Relaxed structures: P6/mmm LaCu2(10-11) on Pm-3m BaSnO3(100)

3 cells of LaCu2(10-11) on 4 of BaSnO3(100), with [11-2-3] along [011]; the film is strained by +4.1% and −4.9% in the plane and +0.7% along its normal. The learned potential PET-MAD placed the film on the substrate, for up to three pairs of terminations. DFT then relaxed up to 6 Å on each side of the interface, with the rest of the substrate held and the rest of the film rigid, and the same atoms of each slab alone.

The interface (20 Ba, 30 Cu, 15 La, 60 O and 20 Sn atoms), relaxed in r2SCAN+rVV10:
145
Lattice="4.1233 4.1233 0 -8.2465 8.2465 0 0 0 44.8" pbc="T T F"
O 2.059 2.06 6.564
O -2.065 6.183 6.564
O 2.059 6.183 6.564
O -2.065 10.307 6.564
Ba -4.122 4.122 6.688
Ba 0.001 4.122 6.688
Ba -8.245 8.245 6.688
Ba -4.122 8.245 6.688
O 0 2.06 8.624
Sn 2.06 2.059 8.603
O -2.061 4.122 8.624
O 2.062 4.122 8.624
O -4.123 6.183 8.624
Sn -2.063 6.183 8.603
O 0 6.183 8.624
Sn 2.061 6.183 8.603
O -6.184 8.245 8.624
O -2.061 8.245 8.624
O -4.123 10.306 8.624
Sn -2.063 10.306 8.603
O -2.063 2.062 10.674
O 2.061 2.062 10.674
Ba -0.003 4.12 10.702
Ba 4.121 4.12 10.702
O -6.186 6.185 10.674
O -2.063 6.185 10.674
Ba -4.126 8.244 10.702
Ba -0.002 8.244 10.702
Sn -2.062 2.062 12.737
O 0 2.062 12.737
Sn 2.062 2.062 12.737
O -2.062 4.123 12.737
O 2.062 4.123 12.737
Sn -6.185 6.185 12.737
O -4.123 6.185 12.737
Sn -2.062 6.185 12.737
O 0 6.185 12.737
O -6.185 8.246 12.737
O -2.062 8.246 12.737
O -4.123 10.308 12.737
Ba 0 0 14.798
O -2.062 2.062 14.798
O 2.062 2.062 14.798
Ba -4.123 4.123 14.798
Ba 0 4.123 14.798
O -6.185 6.185 14.798
O -2.062 6.185 14.798
Ba -4.123 8.246 14.798
Sn -2.062 2.062 16.86
O 0 2.062 16.86
Sn 2.062 2.062 16.86
O -2.062 4.123 16.86
O 2.062 4.123 16.86
Sn -6.185 6.185 16.86
O -4.123 6.185 16.86
Sn -2.062 6.185 16.86
O 0 6.185 16.86
O -6.185 8.246 16.86
O -2.062 8.246 16.86
O -4.123 10.308 16.86
Ba 0 0 18.922
O -2.062 2.062 18.922
O 2.062 2.062 18.922
Ba -4.123 4.123 18.922
Ba 0 4.123 18.922
O -6.185 6.185 18.922
O -2.062 6.185 18.922
Ba -4.123 8.246 18.922
O -0.011 2.023 20.932
O -2.018 4.129 20.982
O 2.023 4.123 20.983
O -4.115 6.165 20.953
Sn -2.06 6.199 21.002
O 0.004 6.208 21.014
Sn 2.057 6.187 20.973
O -6.167 8.237 21.013
O -2.076 8.246 20.977
Sn -6.19 10.295 20.994
O -4.126 10.32 21.026
Sn -2.054 10.296 20.999
Ba -0.005 4.07 22.919
Ba 4.098 4.114 22.935
Ba -4.075 4.175 22.971
Ba -4.132 8.203 23.042
O -2.013 2.1 23.076
O 1.934 2.099 23.071
O -6.065 6.131 23.068
O -2.127 6.21 23.099
O -4.123 10.322 24.766
O -0.032 5.704 24.921
O -6.466 8.212 24.948
Sn 1.928 6.219 25.141
O -1.457 8.278 25.078
Sn -1.977 6.341 25.248
Sn -6.085 10.191 25.188
Sn -2.093 10.269 25.185
O -0.057 2.132 25.258
O 2.175 4.116 25.261
O -4.075 6.434 25.274
O -2.284 4.159 25.356
La -4.084 12.323 26.643
La 0.044 4.008 26.751
La -4.096 4.825 27.061
Cu 1.537 6.521 27.774
Cu -2.964 9.744 27.759
Cu -5.917 10.129 27.927
Cu -1.14 6.278 27.977
Cu -4.777 8.012 28.208
Cu -0.55 1.853 28.892
Cu -1.676 4.314 29.47
Cu 2.576 3.585 29.608
Cu -5.599 6.075 29.596
Cu -4.089 9.963 29.916
La -2.678 7.366 30.225
La 1.111 5.963 30.438
La -6.849 8.608 30.378
Cu 0.276 3.208 30.621
Cu -3.927 4.646 30.571
Cu -0.43 1.765 32.444
Cu -0.43 7.263 32.444
Cu -4.554 8.637 32.444
La 2.515 3.101 32.893
La -1.609 4.475 32.893
La -5.732 5.85 32.893
Cu 1.339 5.812 33.342
Cu -2.785 7.186 33.342
Cu -6.908 8.561 33.342
Cu 0.731 4.327 35.27
Cu -3.392 5.702 35.27
Cu -3.392 11.2 35.27
La -0.51 1.527 35.429
La -0.51 7.025 35.429
La -4.634 8.399 35.429
Cu 2.516 2.897 36.26
Cu -1.608 4.271 36.26
Cu -1.608 9.769 36.26
Cu 1.609 6.433 37.612
Cu -2.515 7.807 37.612
Cu -6.638 9.182 37.612
Cu 3.327 4.827 38.163
Cu -0.796 6.201 38.163
Cu -4.92 7.576 38.163
La 0.49 3.603 38.294
La -3.633 4.978 38.294
La -3.633 10.475 38.294

The strained slab of P6/mmm LaCu2(10-11) alone (30 Cu and 15 La atoms), relaxed in r2SCAN+rVV10:
45
Lattice="4.1233 4.1233 0 -8.2465 8.2465 0 0 0 24" pbc="T T F"
Cu 1.541 6.46 6.479
Cu -2.583 7.834 6.479
Cu -6.706 9.209 6.479
La 0.312 3.629 6.666
La -3.811 5.003 6.666
La -3.811 10.501 6.666
Cu -0.821 0.844 7.102
Cu -0.821 6.341 7.102
Cu -4.944 7.716 7.102
Cu 2.518 3.305 8.763
Cu -1.605 4.679 8.763
Cu -5.728 6.054 8.763
La 1.396 6.06 9.346
La -2.727 7.435 9.346
La -6.85 8.809 9.346
Cu 0.193 3.277 9.724
Cu -3.93 4.651 9.724
Cu -3.93 10.149 9.724
Cu -0.465 1.691 11.544
Cu -0.465 7.189 11.544
Cu -4.588 8.564 11.544
La 2.48 3.027 11.993
La -1.643 4.402 11.993
La -5.766 5.776 11.993
Cu 1.304 5.738 12.442
Cu -2.819 7.113 12.442
Cu -6.942 8.487 12.442
Cu 0.696 4.254 14.37
Cu -3.427 5.628 14.37
Cu -3.427 11.126 14.37
La -0.545 1.454 14.53
La -0.545 6.951 14.53
La -4.668 8.326 14.53
Cu 2.481 2.823 15.36
Cu -1.642 4.197 15.36
Cu -1.642 9.695 15.36
Cu 1.574 6.359 16.712
Cu -2.549 7.734 16.712
Cu -6.672 9.108 16.712
Cu 3.292 4.753 17.263
Cu -0.831 6.128 17.263
Cu -4.954 7.502 17.263
La 0.456 3.53 17.394
La -3.667 4.904 17.394
La -3.667 10.402 17.394
